Relaxed crystal structures

V5Mo2O19 (Pm), relaxed in r2SCAN+U:
{"group": "Pm", "cell": {"a": 7.956, "b": 6.623, "c": 7.507, "beta": 89.03}, "sites": [["V", "1a", 0.6748, 0, 0.2662], ["Mo", "1b", 0.3504, 0.5, 0.7357], ["Mo", "1b", 0.843, 0.5, 0.7589], ["V", "1a", 0.9137, 0, 0.877], ["V", "1a", 0.3633, 0, 0.601], ["V", "1b", 0.6399, 0.5, 0.3598], ["V", "1b", 0.1292, 0.5, 0.1245], ["O", "1a", 0.7519, 0, 0.0324], ["O", "1a", 0.1709, 0, 0.5563], ["O", "1b", 0.808, 0.5, 0.5094], ["O", "1b", 0.3135, 0.5, 0.9787], ["O", "1a", 0.0892, 0, -0.0242], ["O", "1a", 0.4822, 0, 0.4037], ["O", "1b", 0.4648, 0.5, 0.4918], ["O", "1b", 0.9516, 0.5, 0.9876], ["O", "2c", 0.1275, 0.313, 0.2694], ["O", "2c", 0.645, 0.2873, 0.2348], ["O", "2c", 0.4059, 0.2232, 0.7264], ["O", "2c", 0.8917, 0.2237, 0.7491], ["O", "1a", 0.8273, 0, 0.3939], ["O", "1b", 0.1491, 0.5, 0.6667], ["O", "1b", 0.6385, 0.5, 0.8259]]}

V9O23 (Pmmn), relaxed in r2SCAN+U:
{"group": "Pmmn", "origin": 2, "cell": {"a": 6.49, "b": 19.211, "c": 7.837}, "sites": [["V", "2a", 0.25, 0.25, 0.1281], ["V", "4e", 0.25, 0.0599, 0.4198], ["V", "4e", 0.25, 0.1123, 0.8276], ["V", "4e", 0.25, 0.5942, 0.6652], ["V", "4e", 0.25, 0.6578, 0.0918], ["O", "2b", 0.25, 0.75, 0.0932], ["O", "4e", 0.25, 0.0347, 0.8915], ["O", "4e", 0.25, 0.1149, 0.5918], ["O", "4e", 0.25, 0.1739, 0.0025], ["O", "4e", 0.25, 0.5219, 0.4988], ["O", "4e", 0.25, 0.6316, 0.8862], ["O", "4e", 0.25, 0.6593, 0.5474], ["O", "4f", 0.0578, 0.25, 0.2673], ["O", "8g", 0.0307, 0.0734, 0.3024], ["O", "8g", 0.0398, 0.6275, 0.1926]]}

V13O33 (Cm), relaxed in r2SCAN+U:
{"group": "Im", "cell": {"a": 6.422, "b": 27.746, "c": 7.765, "beta": 90.16}, "sites": [["V", "2a", 0.2505, 0, 0.119], ["V", "4b", 0.751, 0.1122, 0.3237], ["V", "4b", 0.2559, 0.1362, 0.417], ["V", "4b", 0.2371, 0.0919, 0.8138], ["V", "4b", 0.7576, 0.0626, 0.9025], ["V", "4b", 0.2543, 0.2319, 0.7184], ["V", "4b", 0.7519, 0.2117, 0.6078], ["O", "2a", 0.8062, 0, 0.9265], ["O", "2a", 0.1308, 0, 0.3162], ["O", "2a", 0.4903, 0, 0.1823], ["O", "4b", 0.7588, 0.0906, 0.095], ["O", "4b", 0.2616, 0.0936, 0.5771], ["O", "4b", 0.7432, 0.1579, 0.5065], ["O", "4b", 0.031, 0.1295, 0.2997], ["O", "4b", 0.4706, 0.1282, 0.2884], ["O", "4b", 0.9456, 0.0871, 0.7755], ["O", "4b", 0.5235, 0.0704, 0.8101], ["O", "4b", 0.7495, 0.0643, 0.4277], ["O", "4b", 0.2599, 0.1453, 0.8784], ["O", "4b", 0.2013, 0.0525, 0.9984], ["O", "4b", 0.2607, 0.1906, 0.514], ["O", "4b", 0.9736, 0.2156, 0.7299], ["O", "4b", 0.5377, 0.2179, 0.7361], ["O", "4b", 0.2518, 0.2836, 0.6373], ["O", "4b", 0.7518, 0.2551, 0.4525]]}

V2MoO8 (P21/m), relaxed in r2SCAN+U:
{"group": "P2_1/m", "cell": {"a": 3.988, "b": 3.509, "c": 20.928, "beta": 90.71}, "sites": [["V", "2e", 0.0726, 0.25, 0.225], ["V", "2e", 0.1036, 0.25, 0.0588], ["Mo", "2e", 0.0758, 0.25, 0.4257], ["O", "2e", 0.0006, 0.25, 0.962], ["O", "2e", 0.013, 0.25, 0.5439], ["O", "2e", 0.0142, 0.25, 0.1416], ["O", "2e", 0.0224, 0.25, 0.3463], ["O", "2e", 0.0226, 0.25, 0.7561], ["O", "2e", 0.4712, 0.25, 0.2348], ["O", "2e", 0.5006, 0.25, 0.0588], ["O", "2e", 0.5099, 0.25, 0.4352]]}

V2MoO8 (Pmn21), relaxed in r2SCAN+U:
{"group": "Pmn2_1", "cell": {"a": 3.559, "b": 4.117, "c": 19.783}, "sites": [["Mo", "2a", 0, 0.112, 0.0693], ["V", "2a", 0, 0.1019, 0.2591], ["V", "2a", 0, 0.0978, 0.4359], ["O", "2a", 0, -0.0046, 0.5457], ["O", "2a", 0, 0.0331, 0.1551], ["O", "2a", 0, -0.0051, 0.7519], ["O", "2a", 0, 0.0197, 0.3523], ["O", "2a", 0, 0.0033, 0.9633], ["O", "2a", 0, 0.5246, 0.0666], ["O", "2a", 0, 0.4857, 0.2567], ["O", "2a", 0, 0.4839, 0.4418]]}
